Relaxed structures: amorphous SiO2/HfO2 with an oxide layer of 50% Na and 50% V

Each slab has the added oxide between SiO2 below and HfO2 above. Learned potentials melted, quenched and relaxed it. DFT then relaxed only its middle, for up to 12 steps.

A slab (Hf24Na4O108Si24V4), relaxed in r2SCAN:
164
Lattice="10.5 0 0 0 10.5 0 0 0 29" pbc="T T F"
O 7.549 8.555 5.17
O 10.416 8.448 5.307
O 9.002 6.321 5.351
O 5.518 10.246 5.514
O 6.22 2.295 5.702
Si 8.935 7.883 5.711
O 3.552 1.296 5.811
O 8.865 1.651 5.895
O 2.268 9.375 5.923
O 0.997 1.225 6.04
O 2.024 6.709 5.964
O 0.493 4.634 6.11
Si 5.123 1.172 6.192
O 8.237 4.099 6.161
Si 1.264 8.144 6.21
Si 6.49 9.203 6.249
Si 2.34 0.419 6.446
Si 7.66 2.62 6.413
Si 9.44 5.14 6.38
Si 1.809 5.321 6.83
Si 10.136 1.412 6.865
O 3.163 4.462 7.132
O 5.609 8.139 7.104
O 8.773 8.165 7.32
O 7.305 10.165 7.297
O 9.89 0.076 7.743
O 5.156 1.197 7.83
O 0.75 8.021 7.759
O 10.246 2.674 7.893
O 9.471 5.821 7.857
O 7.465 2.416 8.018
Si 8.641 9.618 8.021
O 2.434 0.303 8.055
O 1.423 5.681 8.383
O 5.323 3.706 8.53
Si 4.047 4.688 8.524
O 4.529 6.225 8.536
Si 0.167 6.698 8.556
Si 5.025 7.752 8.58
Si 6.013 2.256 8.726
O 3.753 8.69 8.997
Si 2.875 9.973 9.369
O 8.28 9.176 9.539
Si 10.316 2.992 9.558
O 6.06 7.855 9.809
O 1.404 2.792 9.941
O 3.314 4.526 9.962
O 9.739 4.455 10.136
O 10.446 7.012 10.085
O 3.89 0.302 10.27
O 6.036 1.834 10.261
O 1.63 9.541 10.285
O 9.484 1.879 10.382
Si 7.474 8.193 10.554
Si 2.569 3.427 10.884
Si 9.559 5.911 10.914
O 8.112 6.701 10.873
Si 4.771 1.287 11.135
O 9.733 9.888 11.438
O 3.759 2.492 11.487
Si 0.801 9.602 11.678
O 7.058 8.935 11.934
V 9.712 1.15 12.026
Na 4.223 7.043 11.973
O 1.882 4.057 12.183
O 5.436 0.555 12.384
O 10.164 5.886 12.395
O 1.022 0.41 12.607
O 1.099 8.263 12.55
O 8.308 1.07 12.784
O 10.325 2.633 12.925
Si 6.053 9.653 13.004
O 2.593 6.304 13.314
V 1.025 6.666 13.369
O 4.88 8.602 13.422
Si 1.116 3.405 13.47
Na 6.77 1.878 14.213
O 2.14 2.449 14.258
O 0.735 4.651 14.455
O 6.546 10.127 14.47
O 3.542 0.168 14.638
Na 1.515 9.494 14.637
O 0.583 7.139 14.953
Si 3.176 1.635 15.158
O 6.085 5.19 15.177
O 4.571 2.497 15.271
Hf 4.747 9.261 15.446
O 8.682 4.173 15.602
O 6.276 7.82 15.775
Hf 10.338 5.481 16.038
O 8.687 6.699 16.045
O 8.859 1.56 16.142
V 6.997 6.379 16.064
Na 7.875 9.932 16.275
Hf 4.968 4.026 16.392
O 3.173 8.383 16.353
O 2.498 1.384 16.606
O 3.134 4.728 16.69
V 8.622 2.998 16.835
O 6.756 3.113 17.129
O 5.584 10.024 17.166
O 10.279 3.806 17.421
O 0.724 6.55 17.629
O 6.548 6.008 17.699
O 0.65 9.816 17.892
Hf 2.342 8.161 18.107
Hf 1.979 0.799 18.366
O 4.644 3.631 18.441
Hf 2.89 4.613 18.604
O 7.98 10.172 18.748
O 8.499 2.613 18.811
O 1.862 2.809 18.817
O 3.268 9.876 18.838
O 3.14 6.572 18.903
Hf 5.992 9.964 19.054
Hf 6.51 3.036 19.178
Hf 10.364 3.174 19.414
O 8.946 5.198 19.398
O 8.896 7.824 19.35
Hf 7.315 6.485 19.507
Hf 10.448 6.503 19.486
Hf 9.784 9.749 19.451
O 0.341 1.118 19.808
O 6.023 1.279 19.924
O 6.23 8.168 19.919
O 1.047 4.818 19.977
O 0.881 8.289 19.953
O 6.389 4.788 20.071
O 4.802 3.007 21.642
O 10.054 3.011 21.632
O 4.803 6.504 21.641
O 10.055 6.503 21.631
O 4.807 10.004 21.639
O 10.058 10.003 21.631
O 2.082 2.999 21.833
O 7.329 3.003 21.836
O 2.082 6.499 21.835
O 7.331 6.502 21.837
O 2.084 10 21.83
O 7.332 10.002 21.832
Hf 0.972 1.248 22.115
Hf 6.219 1.251 22.125
Hf 0.968 4.749 22.118
Hf 6.217 4.753 22.127
Hf 0.972 8.248 22.116
Hf 6.22 8.252 22.125
Hf 3.553 2.998 23.226
Hf 8.807 3.002 23.219
Hf 3.554 6.498 23.226
Hf 8.808 6.5 23.22
Hf 3.554 9.998 23.223
Hf 8.808 10 23.217
O 2.408 1.247 23.647
O 4.85 1.252 23.597
O 7.662 1.251 23.646
O 10.102 1.254 23.585
O 2.407 4.747 23.648
O 4.848 4.753 23.6
O 7.66 4.752 23.65
O 10.1 4.754 23.592
O 2.408 8.25 23.647
O 4.85 8.251 23.596
O 7.662 8.253 23.648
O 10.102 8.251 23.587

A slab (Hf24Na4O108Si24V4), relaxed in r2SCAN:
164
Lattice="10.5 0 0 0 10.5 0 0 0 29" pbc="T T F"
O 6.747 2.186 5.244
O 5.884 4.93 5.158
O 7.482 9.965 5.31
O 4.007 6.961 5.442
O 6.456 7.503 5.456
O 4.28 2.982 5.607
O 2.395 1.121 5.726
O 2.08 8.963 5.65
Si 5.82 3.424 5.814
O 1.711 3.65 5.81
O 1.597 6.34 5.779
Si 5.43 6.338 5.885
Si 7.099 0.85 6.11
Si 2.645 7.499 6.132
Si 7.484 8.54 6.122
Si 2.865 2.581 6.247
O 9.919 5.189 6.229
O 8.898 7.745 6.168
Si 1.023 4.974 6.421
Si 1.762 10.338 6.481
O 0.201 0.15 6.81
O 5.765 0.5 7.01
O 8.332 1.097 7.13
Si 9.241 6.435 7.059
O 6.34 3.605 7.354
O 5.428 6.012 7.5
O 2.886 7.628 7.736
O 7.07 8.876 7.67
O 3.097 2.569 7.846
O 7.943 5.783 7.75
Si 9.657 0.679 7.941
O 2.472 10.2 7.924
O 1.308 4.886 8.023
Si 6.574 5.019 8.137
O 10.321 6.966 8.18
Si 6.027 9.979 8.261
O 10.076 2.051 8.735
Si 3.154 8.936 8.658
O 4.735 9.194 8.788
O 9.566 10.065 9.089
Si 3.604 2.889 9.42
O 6.642 0.153 9.577
Si 1.444 4.828 9.617
O 6.396 5.143 9.697
Si 9.864 6.607 9.768
O 5.213 2.806 9.874
O 2.99 4.366 9.872
O 2.6 8.7 10.139
Si 9.88 2.555 10.234
O 2.726 1.835 10.282
O 8.238 2.646 10.311
O 0.372 3.829 10.297
O 0.883 6.23 10.309
O 9.037 7.879 10.277
O 8.836 5.491 10.415
Si 9.442 9.403 10.548
Si 6.64 2.817 10.848
Si 7.281 5.501 11.054
Si 6.781 0.04 11.192
O 0.205 1.582 11.295
O 0.293 9.185 11.38
O 8.326 10.123 11.452
Si 1.834 1.517 11.597
Si 1.904 9.026 11.573
O 6.448 1.51 11.763
O 6.86 4.091 11.82
O 5.727 9.574 11.943
O 2.294 0.03 12.042
O 6.848 6.687 11.963
Na 4.658 7.377 12.046
O 2.244 7.952 12.671
O 2.326 2.403 12.874
Na 0.054 7.227 12.928
Si 5.586 9.724 13.602
O 4.453 0.382 13.888
O 7.045 10.305 14.076
V 3.183 1.567 14.248
O 8.885 8.173 14.167
O 5.137 8.333 14.189
Na 6.946 6.796 14.275
Na 2.957 8.926 14.544
V 8.447 9.588 14.882
O 9.816 0.125 15.049
O 2.027 0.647 15.189
O 3.773 2.715 15.153
O 10.328 3.04 15.729
O 8.273 5.406 16.21
Hf 0.42 1.135 16.374
V 8.93 3.828 16.373
O 7.904 9.247 16.441
O 7.766 2.652 16.457
O 1.916 2.283 17.416
O 9.427 0.924 17.926
O 1.168 10.411 17.937
O 9.218 3.97 18.124
O 1.203 4.65 18.196
O 3.887 7.606 18.214
O 6.66 7.517 18.256
O 9.151 7.541 18.276
O 6.764 0.555 18.391
O 3.721 0.707 18.423
O 3.749 3.942 18.4
O 6.71 4.086 18.425
O 1.43 7.585 18.394
Hf 7.937 5.862 18.495
Hf 7.897 9.206 18.462
Hf 7.913 2.269 18.605
V 2.948 2.366 18.706
Hf 2.659 5.893 18.694
Hf 2.714 9.261 18.685
Hf 0.11 0.566 19.67
Hf 0.138 4.126 19.753
Hf 0.007 7.579 19.79
Hf 5.333 7.565 19.79
Hf 5.337 0.576 19.853
Hf 5.333 4.078 19.86
O 9.437 9.45 19.854
O 1.637 2.318 20.023
O 9.519 2.324 20.001
O 4.208 5.821 20.042
O 9.427 5.752 19.95
O 4.215 9.332 20.067
O 4.28 2.323 20.166
O 6.748 5.884 20.244
O 6.728 9.259 20.228
O 6.761 2.309 20.297
O 1.488 5.862 20.344
O 1.487 9.391 20.282
O 0.37 0.596 21.924
O 5.621 0.594 21.926
O 0.366 4.084 21.934
O 5.617 4.083 21.928
O 0.368 7.582 21.924
O 5.62 7.584 21.922
O 2.895 0.587 22.115
O 8.145 0.59 22.122
O 2.891 4.083 22.128
O 8.142 4.087 22.131
O 2.891 7.58 22.113
O 8.142 7.588 22.119
Hf 1.775 2.334 22.414
Hf 7.027 2.337 22.416
Hf 1.774 5.831 22.413
Hf 7.027 5.836 22.411
Hf 1.779 9.334 22.401
Hf 7.029 9.338 22.409
Hf 4.361 0.583 23.506
Hf 9.614 0.588 23.509
Hf 4.362 4.081 23.511
Hf 9.61 4.086 23.517
Hf 4.359 7.581 23.501
Hf 9.611 7.587 23.506
O 0.403 2.333 23.888
O 3.211 2.329 23.94
O 5.651 2.335 23.885
O 8.463 2.336 23.945
O 0.401 5.838 23.885
O 3.212 5.836 23.937
O 5.65 5.835 23.877
O 8.461 5.842 23.939
O 0.402 9.338 23.868
O 3.212 9.331 23.926
O 5.65 9.335 23.873
O 8.463 9.337 23.937

A slab (Hf24Na4O108Si24V4), relaxed in r2SCAN:
164
Lattice="10.5 0 0 0 10.5 0 0 0 29" pbc="T T F"
O 0.84 8.941 5.14
O 9.098 7.178 5.383
O 3.725 9.862 5.403
O 5.346 7.885 5.459
O 8.989 4.465 5.645
O 6.382 10.398 5.594
O 1.665 0.791 5.707
O 8.192 1.866 5.8
O 4.191 5.452 5.835
Si 2.143 9.735 5.844
O 2.261 3.598 5.871
O 6.791 5.821 5.86
Si 9.937 8.491 5.919
Si 5.168 9.394 6.027
O 8.937 9.77 6.009
Si 8.383 5.905 6.129
Si 7.77 0.373 6.308
Si 5.375 6.476 6.258
Si 1.586 2.216 6.469
Si 9.028 3.075 6.497
O 0.037 2.566 6.675
Si 2.922 4.879 6.663
O 1.899 6.135 6.902
O 2.336 8.826 7.205
O 10.449 7.977 7.374
Si 1.474 7.513 7.682
O 5.347 9.317 7.655
O 8.534 5.994 7.754
O 7.542 0.557 7.903
O 2.355 1.893 7.856
O 5.153 6.781 7.855
O 8.458 3.424 7.995
O 3.437 4.273 8.094
Si 5.214 8.133 8.77
Si 2.932 2.97 8.909
Si 8.52 4.809 8.865
Na 8.976 7.728 9.199
O 1.57 7.304 9.263
O 10.076 4.839 9.351
Si 7.654 0.583 9.528
O 6.585 7.886 9.7
O 3.97 8.354 9.702
O 3.988 2.097 9.751
O 9.094 10.314 9.848
O 1.826 3.674 9.911
O 7.461 5.013 10.025
O 6.461 10.236 10.255
O 7.449 1.956 10.363
Si 0.337 4.403 10.754
Si 1.352 7.299 10.879
O 0.059 8.324 11.023
Si 6.717 8.836 11.069
Si 3.806 1.461 11.236
O 1.275 5.74 11.318
Si 3.89 8.799 11.255
Si 9.643 9.674 11.282
O 3.656 10.366 11.291
O 0.081 2.923 11.476
Si 7.871 4.984 11.656
O 9.46 5.055 11.716
O 2.599 7.946 11.741
O 8.204 8.935 11.748
O 2.42 1.905 11.918
Si 6.75 2.129 11.874
O 5.359 8.54 11.932
O 0.056 0.31 11.995
O 5.108 2.068 11.968
Si 0.817 1.774 12.325
O 7.212 3.619 12.265
Na 3.201 4.47 12.305
O 7.072 6.252 12.288
O 7.197 0.888 12.831
O 4.755 5.3 13.738
O 0.934 2.098 13.878
V 6.185 6.133 13.907
Si 7.449 0.847 14.485
O 5.855 7.551 14.635
O 8.988 0.431 14.677
O 6.938 2.362 14.823
O 7.449 5.292 14.836
O 9.369 3.2 15.315
V 0.322 2.507 15.527
O 6.788 10.431 15.667
V 7.24 3.8 15.785
Na 4.87 9.227 15.838
Na 3.478 4.908 16.197
O 1.321 3.644 16.318
O 0.304 0.965 16.388
O 5.681 4.111 16.367
Hf 8.902 10.431 16.681
O 1.097 7.721 17.104
O 7.941 3.708 17.296
O 8.131 1.264 17.878
O 10.174 9.676 18.035
O 5.162 9.25 18.117
O 7.691 9.172 18.103
O 2.537 9.766 18.074
O 10.387 5.615 18.179
O 2.364 5.666 18.189
O 5.027 5.99 18.158
O 2.511 2.307 18.317
O 5.501 2.282 18.371
O 10.432 2.334 18.36
Hf 6.213 4.279 18.446
O 7.526 5.975 18.356
Hf 1.133 0.604 18.533
V 1.031 6.994 18.493
Hf 6.3 0.441 18.552
Hf 1.101 3.926 18.573
Hf 6.28 7.585 18.712
Hf 8.98 2.237 19.726
Hf 8.966 5.726 19.731
O 10.115 7.531 19.672
Hf 9.032 9.305 19.741
Hf 3.609 9.355 19.661
Hf 3.839 2.293 19.787
Hf 3.674 5.857 19.76
O 4.802 4.144 19.935
O 4.832 0.48 19.986
O 2.232 7.534 19.963
O 10.114 0.535 20.104
O 7.546 3.939 20.063
O 10.073 4.029 20.06
O 4.806 7.602 20.088
O 7.514 0.499 20.19
O 2.308 4.077 20.231
O 2.313 0.553 20.258
O 7.59 7.647 20.254
O 3.434 2.294 21.866
O 8.682 2.305 21.858
O 3.436 5.8 21.865
O 8.686 5.791 21.858
O 3.432 9.296 21.866
O 8.68 9.293 21.857
O 0.908 2.299 22.052
O 6.156 2.298 22.053
O 0.911 5.799 22.057
O 6.159 5.797 22.05
O 0.906 9.298 22.052
O 6.155 9.298 22.053
Hf 2.025 0.548 22.348
Hf 7.272 0.548 22.341
Hf 2.028 4.048 22.348
Hf 7.279 4.048 22.343
Hf 7.274 7.548 22.34
Hf 2.027 7.549 22.35
Hf 4.694 2.296 23.448
Hf 9.94 2.297 23.442
Hf 4.696 5.796 23.446
Hf 9.94 5.795 23.444
Hf 4.69 9.296 23.449
Hf 9.939 9.296 23.441
O 3.399 0.546 23.82
O 8.649 0.549 23.806
O 3.404 4.049 23.818
O 8.652 4.05 23.819
O 3.402 7.549 23.822
O 8.65 7.545 23.81
O 0.589 0.547 23.87
O 5.842 0.547 23.873
O 0.593 4.046 23.872
O 5.846 4.047 23.871
O 0.591 7.549 23.873
O 5.844 7.546 23.869

A slab (Hf24Na4O108Si24V4), relaxed in r2SCAN:
164
Lattice="10.5 0 0 0 10.5 0 0 0 29" pbc="T T F"
O 9.739 0.756 5.168
O 1.187 9.284 5.297
O 9.006 8.667 5.495
O 8.738 3.546 5.595
O 8.251 6.157 5.579
Si 10.173 9.781 5.754
O 3.973 8.956 5.897
O 6.047 0.08 6.013
O 2.245 6.961 5.954
Si 9.345 2.083 6.078
O 5.645 2.652 6.104
O 3.972 4.904 6.104
O 6.487 8.022 6.166
Si 2.411 8.58 6.169
Si 8.047 7.609 6.293
Si 8.325 4.835 6.516
O 3.032 2.526 6.622
Si 5.438 9.182 6.572
O 0.265 2.458 6.744
Si 4.377 3.445 6.736
Si 6.451 1.424 6.816
O 8.058 1.578 6.939
Si 2.793 5.747 6.883
Si 1.647 2.975 7.377
O 1.712 4.614 7.354
O 6.914 4.845 7.363
O 10.213 9.863 7.375
O 9.506 5.06 7.629
O 2.159 9.079 7.705
O 8.411 7.379 7.901
O 3.34 6.514 8.195
O 5.422 9.258 8.215
O 5.941 1.275 8.349
O 4.755 3.789 8.296
O 0.404 7.352 8.298
Si 0.667 8.96 8.319
Si 9.608 6.411 8.527
Si 6.05 4.673 8.744
O 1.731 2.239 8.806
Si 5.749 10.437 9.299
O 5.463 5.998 9.517
Si 3.941 6.608 9.693
O 6.976 3.877 9.831
O 0.466 9.49 9.758
O 10.432 3.633 10.035
O 9.412 6.07 10.083
O 7.147 10.149 10.136
Si 1.203 2.641 10.267
O 4.496 0.017 10.361
O 2.915 5.724 10.549
O 3.935 8.034 10.493
Si 9.899 4.824 10.989
O 0.724 1.352 11.058
Si 0.609 10.269 11.122
O 8.078 1.824 11.204
O 2.298 3.346 11.2
Si 7.419 3.307 11.284
Si 3.679 9.432 11.313
Si 8.058 0.207 11.387
O 2.08 9.738 11.623
Si 2.259 4.877 11.734
O 9.563 10.1 11.667
O 8.621 4.298 11.857
O 0.642 5.26 11.935
O 6.15 3.313 12.28
O 4.314 9.44 12.815
O 7.295 10.279 12.753
O 3.069 5.062 13.08
O 4.639 1.456 13.523
Si 5.642 2.722 13.722
Na 6.547 7.913 13.715
Si 4.29 10.455 14.15
Na 9.71 4.965 14.195
V 7.188 0.368 14.437
O 7.019 2.116 14.429
O 4.993 3.836 14.643
O 1.415 6.485 14.645
O 1.242 3.837 14.727
V 2.277 5.121 14.715
O 5.126 6.559 14.724
O 8.365 7.009 14.673
O 5.724 10.027 14.943
O 3.067 10.416 15.128
O 8.427 10.443 15.315
V 5.174 5.297 15.724
Na 2.004 1.955 15.831
Na 1.835 8.373 15.906
O 3.334 5.103 16.195
O 6.742 5.085 16.249
V 9.091 7.033 16.178
O 10.012 5.556 16.335
O 10.09 8.332 16.334
O 8.153 6.793 17.732
O 1.541 1.138 17.927
O 5.007 6.398 17.855
O 5.038 1.18 17.996
O 8.53 1.252 18.008
O 1.567 3.874 18.05
O 1.63 6.411 18.03
O 5.043 3.943 18.085
O 1.619 9.186 18.086
O 5.045 9.21 18.089
O 8.572 4.137 18.218
O 8.483 9.332 18.202
Hf 10.45 5.136 18.28
Hf 3.292 5.21 18.387
Hf 6.775 5.196 18.364
Hf 3.328 10.454 18.428
Hf 10.256 10.453 18.401
Hf 6.78 0.032 18.466
Hf 1.542 7.787 19.541
Hf 5.046 7.787 19.526
Hf 1.536 2.514 19.569
Hf 5.037 2.558 19.564
Hf 8.554 2.606 19.561
O 10.185 6.673 19.595
Hf 8.48 7.852 19.554
O 3.282 1.383 19.83
O 10.3 1.371 19.815
O 3.338 6.666 19.824
O 6.777 6.652 19.808
O 6.788 1.418 19.875
O 3.276 3.91 20.016
O 6.767 3.909 20.021
O 10.355 3.888 20.021
O 3.309 9.183 20.023
O 6.751 9.197 20.04
O 10.317 9.177 20.001
O 1.523 2.765 21.698
O 5.048 2.766 21.7
O 8.536 2.763 21.703
O 1.538 8.016 21.696
O 5.058 8.017 21.693
O 8.548 8.014 21.698
O 1.539 0.043 21.889
O 5.043 0.045 21.887
O 8.542 0.045 21.896
O 1.54 5.291 21.896
O 5.046 5.292 21.897
O 8.542 5.294 21.902
Hf 3.291 4.185 22.18
Hf 6.794 4.179 22.189
Hf 10.288 4.179 22.186
Hf 3.292 9.434 22.173
Hf 6.794 9.43 22.177
Hf 10.29 9.429 22.179
Hf 1.535 1.516 23.281
Hf 5.04 1.515 23.282
Hf 8.538 1.516 23.288
Hf 1.544 6.768 23.282
Hf 5.049 6.77 23.281
Hf 8.546 6.77 23.288
O 3.282 2.815 23.648
O 3.299 8.068 23.645
O 3.289 0.375 23.699
O 6.785 0.37 23.704
O 10.291 0.37 23.706
O 6.788 2.813 23.666
O 10.281 2.813 23.664
O 3.295 5.628 23.705
O 6.793 5.624 23.713
O 10.297 5.623 23.71
O 6.799 8.066 23.656
O 10.295 8.066 23.659

A slab (Hf24Na4O108Si24V4), relaxed in r2SCAN:
164
Lattice="10.5 0 0 0 10.5 0 0 0 29" pbc="T T F"
O 8.508 2.124 5.297
O 2.84 7.321 5.347
O 8 7.351 5.308
O 0.157 7.94 5.264
O 0.565 1.267 5.451
O 5.884 2.443 5.536
O 5.411 6.386 5.512
O 2.162 9.77 5.461
O 3.276 1.653 5.668
O 7.429 4.682 5.665
O 9.048 9.944 5.662
Si 1.643 8.293 5.844
Si 9.534 1 5.93
Si 9.2 8.319 5.913
Si 7.337 3.072 5.97
Si 6.974 6.236 5.983
Si 1.981 0.748 6.076
Si 3.934 6.487 6.206
O 3.195 5.057 6.431
Si 4.66 1.943 6.486
O 4.979 0.571 7.302
O 1.437 8.235 7.441
O 9.583 1.3 7.533
O 9.196 7.953 7.516
O 7.467 2.858 7.578
O 4.41 3.12 7.575
O 7.012 6.582 7.584
O 4.149 7.168 7.648
O 1.915 0.639 7.722
Si 3.121 4.091 7.719
O 1.792 3.168 7.851
O 7.395 0.229 8.148
Si 8.22 1.629 8.336
Si 8.152 7.243 8.545
Si 5.835 0.018 8.555
Si 1.863 1.843 8.813
O 5.362 9.019 8.919
Si 1.415 8.294 9.023
O 3.12 4.954 9.07
Si 4.309 7.812 9.106
O 8.668 6.032 9.499
O 0.9 6.864 9.608
O 7.706 8.39 9.599
O 2.927 8.52 9.568
O 0.466 9.394 9.748
O 3.202 1.895 9.757
O 8.473 2.148 9.819
O 5.763 0.946 9.868
O 0.66 1.785 9.878
O 4.626 6.632 10.233
Si 3.629 5.337 10.545
Si 8.61 5.78 11.11
O 4.183 3.95 11.214
Si 0.975 6.59 11.208
Si 7.699 8.615 11.207
Si 3.558 2.414 11.278
Si 8.368 2.704 11.333
O 8.012 4.3 11.408
Si 0.18 9.381 11.358
Si 6.038 0.772 11.456
Si 0.705 1.774 11.511
O 2.383 5.838 11.493
O 9.094 9.312 11.648
O 6.508 9.674 11.633
O 10.153 5.775 11.656
O 7.762 7.05 11.779
O 0.753 0.227 12.022
O 4.601 1.37 12.005
O 7.188 1.797 11.983
O 2.082 2.49 11.989
O 9.834 2.478 12.009
O 0.928 8.051 11.974
O 7.317 10.417 14.363
O 3.133 1.931 14.566
Na 2.212 7.975 15.077
O 8.576 2.3 15.247
Na 8.348 8.148 15.377
O 5.01 4.751 15.476
V 7.92 0.742 15.626
O 1.686 10.171 15.663
V 2.302 1.335 15.82
Na 5.114 2.503 15.821
O 10.222 5.109 15.988
O 0.928 2.346 16.18
O 9.172 10.217 16.312
Na 2.219 4.516 16.404
V 5.205 6.07 16.427
O 6.703 6.906 16.378
O 0.179 7.736 16.367
O 3.742 7.013 16.454
Hf 9.72 3.341 16.643
O 6.651 1.039 16.777
O 3.421 1.4 17.113
Hf 0.402 9.514 17.06
Hf 10.269 6.2 17.732
O 8.403 5.352 18.026
O 8.468 2.71 18.206
O 5.211 5.663 18.151
O 1.777 6.052 18.238
O 2.077 8.749 18.232
O 0.126 4.082 18.277
O 5.236 3.068 18.423
O 2.562 3.402 18.42
O 8.877 7.914 18.386
O 5.378 8.155 18.531
Hf 7.104 6.835 18.628
Hf 3.451 7.149 18.637
Hf 6.763 1.748 18.727
V 3.468 2.057 18.941
O 10.45 10.271 18.925
O 4.919 0.688 19.244
O 7.379 0.035 19.627
O 2.332 0.978 19.602
Hf 8.903 4.14 19.803
Hf 1.482 4.569 19.874
Hf 8.945 9.244 19.921
Hf 5.238 4.418 19.976
O 10.299 5.723 19.972
Hf 5.522 9.483 19.988
Hf 1.705 9.61 20
O 6.981 5.476 20.089
O 3.528 5.622 20.061
O 7.062 2.937 20.418
O 7.169 8.143 20.409
O 3.548 8.512 20.35
O 3.79 2.923 20.514
O 0.094 3.122 20.524
O 0.183 8.38 20.546
O 1.861 4.199 22.102
O 5.359 4.205 22.1
O 8.86 4.199 22.098
O 1.862 9.447 22.102
O 5.36 9.454 22.098
O 8.857 9.45 22.099
O 1.859 1.67 22.294
O 5.359 1.677 22.292
O 8.86 1.673 22.294
O 1.859 6.92 22.296
O 5.359 6.927 22.299
O 8.86 6.922 22.289
Hf 0.111 2.787 22.584
Hf 3.609 2.79 22.584
Hf 7.11 2.791 22.581
Hf 0.11 8.036 22.581
Hf 3.608 8.039 22.586
Hf 7.11 8.041 22.582
Hf 1.859 0.2 23.686
Hf 5.359 0.204 23.682
Hf 8.858 0.202 23.684
Hf 1.859 5.45 23.687
Hf 5.359 5.454 23.687
Hf 8.859 5.453 23.681
O 0.109 1.348 24.113
O 3.609 1.35 24.11
O 7.108 1.351 24.107
O 0.109 4.157 24.055
O 3.61 4.158 24.058
O 7.11 4.159 24.055
O 0.106 6.599 24.11
O 3.607 6.599 24.114
O 7.112 6.601 24.109
O 0.108 9.406 24.052
O 3.611 9.408 24.059
O 7.11 9.409 24.057

A slab (Hf24Na4O108Si24V4), relaxed in r2SCAN:
164
Lattice="10.5 0 0 0 10.5 0 0 0 29" pbc="T T F"
O 2.934 7.616 5.032
O 2.021 5.082 5.186
O 2.283 10.496 5.4
O 10.009 3.853 5.551
O 4.697 5.555 5.59
Si 3.159 6.142 5.716
O 1.854 2.555 5.805
O 7.084 4.106 5.806
Si 2.674 8.983 5.914
Si 1.091 3.98 5.984
O 6.705 0.15 6.164
Si 2.622 1.268 6.384
O 4.266 1.364 6.372
Si 8.585 3.684 6.397
O 9.384 10.019 6.361
Si 6.032 5.204 6.48
O 4.204 9.258 6.491
O 8.49 2.088 6.741
O 6.965 6.523 6.734
O 1.292 8.655 6.745
Si 5.177 0.056 6.771
Si 8.154 0.487 6.892
O 9.471 7.399 6.964
Si 10.236 8.835 7.157
O 2.877 6.383 7.303
O 1.141 4.42 7.55
O 8.774 4.814 7.578
Si 8.352 6.4 7.596
O 2.164 1.002 7.944
O 5.543 4.683 7.954
O 5.476 10.496 8.334
Si 2.068 5.465 8.366
O 8.065 0.122 8.47
O 4.573 2.459 8.718
O 10.206 9.215 8.737
Si 4.652 4.013 9.111
O 3.206 4.66 9.131
O 8.152 6.693 9.189
Si 5.174 1.15 9.43
O 1.264 6.299 9.471
Si 2.386 1.02 9.579
Si 7.788 0.464 10.004
O 6.628 1.626 10.032
O 3.849 0.521 10.152
O 2.085 2.457 10.22
Si 10.373 9.938 10.168
O 1.406 10.426 10.257
O 9.356 0.745 10.432
O 5.117 4.068 10.638
Si 8.295 6.126 10.71
O 7.512 4.717 10.986
O 9.815 5.635 11.018
Si 0.918 5.909 11.024
O 7.146 9.861 10.957
Na 9.454 3.069 11.272
O 10.021 8.873 11.297
O 1.708 4.619 11.527
O 7.665 7.173 11.747
Si 2.137 3.057 11.764
Si 6.103 4.501 11.815
O 1.266 7.127 12
Na 3.283 9.275 12.046
O 5.53 8.549 12.438
Si 6.392 9.991 12.424
O 5.366 0.71 12.5
O 0.857 2.369 12.47
O 5.564 5.882 12.476
O 3.453 2.812 12.609
Si 0.219 8.237 12.631
Si 6.42 7.227 12.811
O 6.374 3.431 13.004
O 1.222 9.298 13.255
O 8.878 2.636 13.417
O 9.601 7.635 13.567
O 7.43 9.952 13.627
Si 7.685 3.512 14.03
O 3.298 10.369 14
Hf 4.316 1.537 14.067
O 8.127 5.039 14.197
Hf 0.155 2.247 14.306
O 6.818 7.353 14.38
V 1.684 10.213 14.771
O 0.035 0.413 14.932
O 2.169 1.767 15.063
Hf 8.837 6.685 15.107
O 0.466 6.414 15.347
O 5.546 0.668 15.401
O 7.267 2.824 15.433
O 0.32 3.77 15.521
Hf 6.785 9.379 15.477
O 4.459 3.099 15.738
O 1.835 9.212 15.999
O 8.288 8.134 16.33
Na 5.351 6.61 16.409
O 5.097 8.865 16.401
V 0.537 5.242 16.493
V 6.004 3.168 16.615
O 2.419 4.811 16.566
Hf 2.607 2.618 16.921
O 9.262 5.413 16.919
O 6.497 4.686 17.188
O 7.173 10.249 17.251
Hf 5.101 0.09 17.519
O 3.268 0.892 17.498
O 6.018 2.073 17.858
O 1.002 3.182 18.031
O 1.139 6.175 18.022
Na 2.514 8.497 18.024
O 3.99 6.451 18.225
V 2.885 5.198 18.313
O 3.777 3.739 18.381
Hf 8.334 9.001 18.385
O 9.842 10.203 18.367
O 6.678 7.087 18.457
Hf 7.983 5.623 18.628
O 9.217 7.201 19.026
O 5.117 9.532 19.228
O 0.876 8.61 19.682
Hf 5.19 7.396 19.837
Hf 0.475 3.209 19.931
Hf 0.526 6.745 19.924
Hf 0.395 0.017 20.004
O 7.226 4.404 19.983
O 2.102 5.071 19.965
O 1.769 1.581 20.127
O 9.773 4.951 20.151
O 3.271 7.89 20.222
O 7.562 9.427 20.159
O 4.676 1.625 20.332
O 9.638 1.738 20.266
Hf 5.637 3.445 20.819
O 4.805 5.585 20.947
Hf 5.823 0.002 20.989
O 6.817 1.993 21.443
O 7.317 6.839 21.371
O 5.294 8.336 21.632
O 1.767 10.144 21.63
O 1.402 3.5 21.756
O 1.621 6.76 21.77
O 9.778 10.119 21.754
Hf 2.978 1.508 21.892
Hf 8.584 1.365 22.045
O 4.027 3.326 22.045
Hf 8.617 5.188 22.01
O 9.664 6.978 22.008
Hf 2.921 5.121 22.07
Hf 3.209 8.545 22.079
O 9.273 3.284 22.249
O 4.205 10.469 22.317
Hf 8.28 8.488 22.415
O 7.277 10.281 22.413
O 6.708 4.7 22.79
Hf 5.835 6.564 22.869
O 3.839 6.711 23.131
Hf 0.585 10.218 23.343
Hf 0.409 3.333 23.45
Hf 0.524 6.871 23.469
O 1.798 1.55 23.555
O 9.793 1.368 23.737
O 1.878 8.596 23.709
O 1.79 4.975 23.778
O 9.814 5.159 23.79
O 7.11 7.691 23.82
O 9.851 8.628 23.894
